Relaxed structures from a DFT study of the reaction AsH3(g) → AsH2* + H* (dissociative adsorption; AsH2 goes to the Si atom and H to the Ge atom) at neighbouring atoms of two dimers in one row (bare Si and bare Ge) on clean Si(001)-2×1

They can include metastable forms and reference structures, such as a clean host or a free molecule. Learned potentials proposed many of the starting structures, and made any amorphous part.

A slab (AsGeH35Si111), relaxed in r2SCAN+rVV10 with the first 64 atoms held:
148
Lattice="15.3748 0 0 0 15.3748 0 0 0 25" pbc="T T F"
H 1.922 0.789 6
H 5.766 0.789 6
H 9.609 0.789 6
H 13.453 0.789 6
H 1.922 3.055 6
H 5.766 3.055 6
H 9.609 3.055 6
H 13.453 3.055 6
H 1.922 4.633 6
H 5.766 4.633 6
H 9.609 4.633 6
H 13.453 4.633 6
H 1.922 6.899 6
H 5.766 6.899 6
H 9.609 6.899 6
H 13.453 6.899 6
H 1.922 8.476 6
H 5.766 8.476 6
H 9.609 8.476 6
H 13.453 8.476 6
H 1.922 10.742 6
H 5.766 10.742 6
H 9.609 10.742 6
H 13.453 10.742 6
H 1.922 12.32 6
H 5.766 12.32 6
H 9.609 12.32 6
H 13.453 12.32 6
H 1.922 14.586 6
H 5.766 14.586 6
H 9.609 14.586 6
H 13.453 14.586 6
Si 1.922 1.922 6.968
Si 5.766 1.922 6.968
Si 9.609 1.922 6.968
Si 13.453 1.922 6.968
Si 1.922 5.766 6.968
Si 5.766 5.766 6.968
Si 9.609 5.766 6.968
Si 13.453 5.766 6.968
Si 1.922 9.609 6.968
Si 5.766 9.609 6.968
Si 9.609 9.609 6.968
Si 13.453 9.609 6.968
Si 1.922 13.453 6.968
Si 5.766 13.453 6.968
Si 9.609 13.453 6.968
Si 13.453 13.453 6.968
Si 0 1.922 8.327
Si 3.844 1.922 8.327
Si 7.687 1.922 8.327
Si 11.531 1.922 8.327
Si 0 5.766 8.327
Si 3.844 5.766 8.327
Si 7.687 5.766 8.327
Si 11.531 5.766 8.327
Si 0 9.609 8.327
Si 3.844 9.609 8.327
Si 7.687 9.609 8.327
Si 11.531 9.609 8.327
Si 0 13.453 8.327
Si 3.844 13.453 8.327
Si 7.687 13.453 8.327
Si 11.531 13.453 8.327
Si 3.907 0.001 9.679
Si 7.674 -0.001 9.686
Si 11.589 -0.001 9.687
Si 15.355 0 9.686
Si 3.859 3.844 9.684
Si 7.629 3.844 9.682
Si 11.551 3.842 9.684
Si 15.308 3.844 9.684
Si 3.907 7.687 9.677
Si 7.676 7.689 9.685
Si 11.594 7.689 9.682
Si 15.355 7.687 9.685
Si 3.861 11.531 9.684
Si 7.628 11.53 9.682
Si 11.551 11.533 9.685
Si 15.31 11.531 9.683
Si 1.952 0.001 10.937
Si 1.889 3.845 10.941
Si 9.586 3.843 10.942
Si 1.952 7.687 10.934
Si 9.644 7.695 10.948
Si 1.89 11.53 10.941
Si 9.586 11.53 10.941
Si 9.637 15.368 10.956
Si 5.793 0.003 11.134
Si 13.478 0.001 11.145
Si 5.738 3.844 11.135
Si 13.422 3.845 11.148
Si 5.791 7.686 11.13
Si 13.48 7.687 11.143
Si 5.739 11.531 11.136
Si 13.425 11.529 11.145
Si 1.92 1.921 12.267
Si 9.604 1.922 12.273
Si 1.92 5.77 12.266
Si 9.613 5.763 12.258
Si 1.921 9.604 12.266
Si 9.605 9.623 12.271
Si 9.599 13.441 12.281
Si 1.921 13.454 12.265
Si 5.766 1.924 12.543
Si 5.77 5.766 12.539
Si 5.77 9.605 12.535
Si 5.766 13.457 12.539
Si 13.446 1.921 12.556
Si 13.438 5.769 12.557
Si 13.442 9.606 12.553
Si 13.45 13.453 12.553
Si 3.741 1.815 13.797
Si 11.415 1.818 13.811
Si 0.105 2.024 13.804
Si 7.784 2.037 13.806
Si 0.101 5.662 13.803
Si 7.814 5.674 13.755
Si 3.744 5.873 13.793
Si 11.408 5.892 13.815
Si 3.746 9.501 13.789
Si 11.418 9.492 13.817
Si 0.104 9.712 13.803
Si 7.802 9.697 13.767
Si 0.108 13.349 13.803
Si 7.775 13.347 13.809
Si 11.423 13.543 13.809
Si 3.743 13.565 13.793
Si 1.003 0 14.536
Si 8.655 0.001 14.528
Si 2.857 3.844 14.529
Si 10.532 3.857 14.528
Si 0.988 7.686 14.549
Si 2.867 11.533 14.524
Si 10.542 11.516 14.545
Si 8.547 7.687 14.742
Si 8.306 3.867 15.234
Si 10.876 15.368 15.249
Si 3.229 0.001 15.26
Si 0.635 3.844 15.254
Si 3.228 7.688 15.257
Si 10.901 7.692 15.32
Si 0.648 11.53 15.25
Ge 8.252 11.513 15.375
H 5.846 7.675 16.712
As 7.35 7.666 16.848
H 7.565 6.488 17.748
H 7.575 8.806 17.793

A slab (AsGeH37Si111), relaxed in r2SCAN+rVV10 with the first 64 atoms held:
150
Lattice="15.3748 0 0 0 15.3748 0 0 0 25" pbc="T T F"
H 1.922 0.789 6
H 5.766 0.789 6
H 9.609 0.789 6
H 13.453 0.789 6
H 1.922 3.055 6
H 5.766 3.055 6
H 9.609 3.055 6
H 13.453 3.055 6
H 1.922 4.633 6
H 5.766 4.633 6
H 9.609 4.633 6
H 13.453 4.633 6
H 1.922 6.899 6
H 5.766 6.899 6
H 9.609 6.899 6
H 13.453 6.899 6
H 1.922 8.476 6
H 5.766 8.476 6
H 9.609 8.476 6
H 13.453 8.476 6
H 1.922 10.742 6
H 5.766 10.742 6
H 9.609 10.742 6
H 13.453 10.742 6
H 1.922 12.32 6
H 5.766 12.32 6
H 9.609 12.32 6
H 13.453 12.32 6
H 1.922 14.586 6
H 5.766 14.586 6
H 9.609 14.586 6
H 13.453 14.586 6
Si 1.922 1.922 6.968
Si 5.766 1.922 6.968
Si 9.609 1.922 6.968
Si 13.453 1.922 6.968
Si 1.922 5.766 6.968
Si 5.766 5.766 6.968
Si 9.609 5.766 6.968
Si 13.453 5.766 6.968
Si 1.922 9.609 6.968
Si 5.766 9.609 6.968
Si 9.609 9.609 6.968
Si 13.453 9.609 6.968
Si 1.922 13.453 6.968
Si 5.766 13.453 6.968
Si 9.609 13.453 6.968
Si 13.453 13.453 6.968
Si 0 1.922 8.327
Si 3.844 1.922 8.327
Si 7.687 1.922 8.327
Si 11.531 1.922 8.327
Si 0 5.766 8.327
Si 3.844 5.766 8.327
Si 7.687 5.766 8.327
Si 11.531 5.766 8.327
Si 0 9.609 8.327
Si 3.844 9.609 8.327
Si 7.687 9.609 8.327
Si 11.531 9.609 8.327
Si 0 13.453 8.327
Si 3.844 13.453 8.327
Si 7.687 13.453 8.327
Si 11.531 13.453 8.327
Si 3.903 0.003 9.678
Si 7.675 0.002 9.687
Si 11.588 0 9.688
Si 15.353 0.001 9.687
Si 3.864 3.843 9.686
Si 7.63 3.845 9.687
Si 11.547 3.841 9.685
Si 15.315 3.842 9.679
Si 3.903 7.686 9.678
Si 7.664 7.688 9.682
Si 11.583 7.689 9.684
Si 15.355 7.687 9.685
Si 3.863 11.531 9.685
Si 7.636 11.529 9.685
Si 11.555 11.531 9.682
Si 15.315 11.532 9.68
Si 1.951 0.001 10.938
Si 1.893 3.843 10.939
Si 1.951 7.686 10.94
Si 9.626 7.697 10.944
Si 1.893 11.531 10.941
Si 9.594 11.522 10.945
Si 9.585 3.846 10.953
Si 9.636 15.37 10.96
Si 5.789 0.01 11.131
Si 5.741 3.847 11.145
Si 13.428 3.835 11.134
Si 5.784 7.681 11.134
Si 13.474 7.688 11.137
Si 5.745 11.529 11.137
Si 13.432 11.536 11.138
Si 13.476 15.373 11.148
Si 1.922 1.922 12.266
Si 9.609 1.923 12.29
Si 1.923 5.765 12.268
Si 9.578 5.775 12.258
Si 1.922 9.607 12.267
Si 9.611 9.61 12.271
Si 9.639 13.44 12.266
Si 1.921 13.454 12.266
Si 13.465 5.758 12.533
Si 5.759 9.603 12.537
Si 13.455 9.611 12.54
Si 5.75 13.463 12.528
Si 5.765 1.924 12.553
Si 13.451 1.922 12.556
Si 5.773 5.766 12.555
Si 13.443 13.453 12.559
Si 7.787 13.44 13.749
Si 3.736 1.816 13.803
Si 11.43 1.811 13.829
Si 0.109 2.029 13.803
Si 7.785 2.047 13.826
Si 0.107 5.651 13.803
Si 7.811 5.711 13.792
Si 11.423 5.799 13.755
Si 3.741 5.874 13.801
Si 3.739 9.499 13.8
Si 7.797 9.587 13.759
Si 11.42 9.608 13.774
Si 0.105 9.715 13.798
Si 0.104 13.346 13.799
Si 11.407 13.507 13.806
Si 3.736 13.566 13.802
Si 8.717 0.045 14.543
Si 2.852 3.847 14.536
Si 10.493 3.815 14.549
Si 0.986 7.685 14.533
Si 2.86 11.532 14.533
Si 0.994 15.373 14.534
Si 8.36 7.664 14.991
Si 10.766 7.694 14.995
Ge 8.43 11.521 15.035
Si 10.873 11.544 14.997
Si 8.278 3.879 15.246
Si 10.928 15.349 15.246
Si 3.218 0.003 15.265
Si 0.629 3.84 15.268
Si 3.211 7.685 15.26
Si 0.636 11.531 15.252
H 11.316 7.668 16.383
H 11.4 11.524 16.392
H 7.846 11.554 16.453
H 6.105 7.607 16.743
As 7.537 7.821 17.22
H 7.735 6.329 17.448

A slab (AsGeH35Si111), relaxed in r2SCAN+rVV10 with the first 64 atoms held:
148
Lattice="15.3748 0 0 0 15.3748 0 0 0 25" pbc="T T F"
H 1.922 0.789 6
H 5.766 0.789 6
H 9.609 0.789 6
H 13.453 0.789 6
H 1.922 3.055 6
H 5.766 3.055 6
H 9.609 3.055 6
H 13.453 3.055 6
H 1.922 4.633 6
H 5.766 4.633 6
H 9.609 4.633 6
H 13.453 4.633 6
H 1.922 6.899 6
H 5.766 6.899 6
H 9.609 6.899 6
H 13.453 6.899 6
H 1.922 8.476 6
H 5.766 8.476 6
H 9.609 8.476 6
H 13.453 8.476 6
H 1.922 10.742 6
H 5.766 10.742 6
H 9.609 10.742 6
H 13.453 10.742 6
H 1.922 12.32 6
H 5.766 12.32 6
H 9.609 12.32 6
H 13.453 12.32 6
H 1.922 14.586 6
H 5.766 14.586 6
H 9.609 14.586 6
H 13.453 14.586 6
Si 1.922 1.922 6.968
Si 5.766 1.922 6.968
Si 9.609 1.922 6.968
Si 13.453 1.922 6.968
Si 1.922 5.766 6.968
Si 5.766 5.766 6.968
Si 9.609 5.766 6.968
Si 13.453 5.766 6.968
Si 1.922 9.609 6.968
Si 5.766 9.609 6.968
Si 9.609 9.609 6.968
Si 13.453 9.609 6.968
Si 1.922 13.453 6.968
Si 5.766 13.453 6.968
Si 9.609 13.453 6.968
Si 13.453 13.453 6.968
Si 0 1.922 8.327
Si 3.844 1.922 8.327
Si 7.687 1.922 8.327
Si 11.531 1.922 8.327
Si 0 5.766 8.327
Si 3.844 5.766 8.327
Si 7.687 5.766 8.327
Si 11.531 5.766 8.327
Si 0 9.609 8.327
Si 3.844 9.609 8.327
Si 7.687 9.609 8.327
Si 11.531 9.609 8.327
Si 0 13.453 8.327
Si 3.844 13.453 8.327
Si 7.687 13.453 8.327
Si 11.531 13.453 8.327
Si 3.901 0.003 9.677
Si 7.671 0.001 9.685
Si 11.585 -0.001 9.688
Si 15.353 0.001 9.686
Si 3.863 3.843 9.686
Si 7.627 3.845 9.685
Si 11.545 3.842 9.684
Si 15.316 3.842 9.678
Si 3.904 7.686 9.677
Si 7.667 7.688 9.685
Si 11.582 7.689 9.686
Si 15.357 7.687 9.684
Si 3.865 11.531 9.684
Si 7.64 11.528 9.689
Si 11.555 11.53 9.683
Si 15.317 11.532 9.679
Si 1.95 0.001 10.939
Si 1.892 3.843 10.94
Si 9.582 3.844 10.949
Si 1.952 7.686 10.939
Si 1.895 11.531 10.94
Si 9.629 7.692 10.955
Si 9.599 11.517 10.955
Si 9.631 15.367 10.957
Si 5.786 0.012 11.129
Si 13.476 0.001 11.144
Si 5.739 3.847 11.144
Si 13.429 3.836 11.131
Si 5.784 7.68 11.133
Si 13.477 7.688 11.134
Si 5.745 11.53 11.137
Si 13.434 11.538 11.135
Si 1.919 1.921 12.267
Si 9.603 1.92 12.281
Si 1.925 5.765 12.267
Si 9.574 5.768 12.267
Si 1.925 9.608 12.266
Si 9.607 9.604 12.291
Si 9.635 13.438 12.27
Si 1.92 13.454 12.266
Si 13.472 5.759 12.529
Si 5.754 9.603 12.536
Si 13.47 9.612 12.534
Si 5.747 13.467 12.526
Si 5.764 1.924 12.552
Si 13.451 1.925 12.552
Si 5.77 5.765 12.554
Si 13.449 13.456 12.553
Si 7.781 13.447 13.748
Si 3.734 1.817 13.803
Si 11.424 1.822 13.812
Si 0.105 2.03 13.805
Si 7.783 2.051 13.822
Si 0.111 5.654 13.803
Si 7.804 5.704 13.795
Si 11.438 5.797 13.757
Si 3.741 5.873 13.802
Si 3.738 9.499 13.801
Si 7.783 9.585 13.766
Si 11.449 9.614 13.781
Si 0.112 9.72 13.799
Si 0.105 13.347 13.799
Si 11.42 13.526 13.799
Si 3.734 13.568 13.801
Si 0.988 0.001 14.538
Si 8.715 0.051 14.538
Si 2.852 3.847 14.538
Si 10.49 3.825 14.542
Si 0.987 7.688 14.534
Si 2.858 11.533 14.531
Si 10.746 7.694 14.934
Si 10.856 11.556 14.937
Si 8.346 7.659 14.99
Ge 8.421 11.525 15.031
Si 10.929 15.367 15.235
Si 3.213 0.004 15.264
Si 0.628 3.842 15.267
Si 8.275 3.878 15.252
Si 3.211 7.686 15.26
Si 0.635 11.534 15.257
H 7.859 11.562 16.457
H 6.1 7.629 16.745
As 7.537 7.809 17.223
H 7.705 6.311 17.433
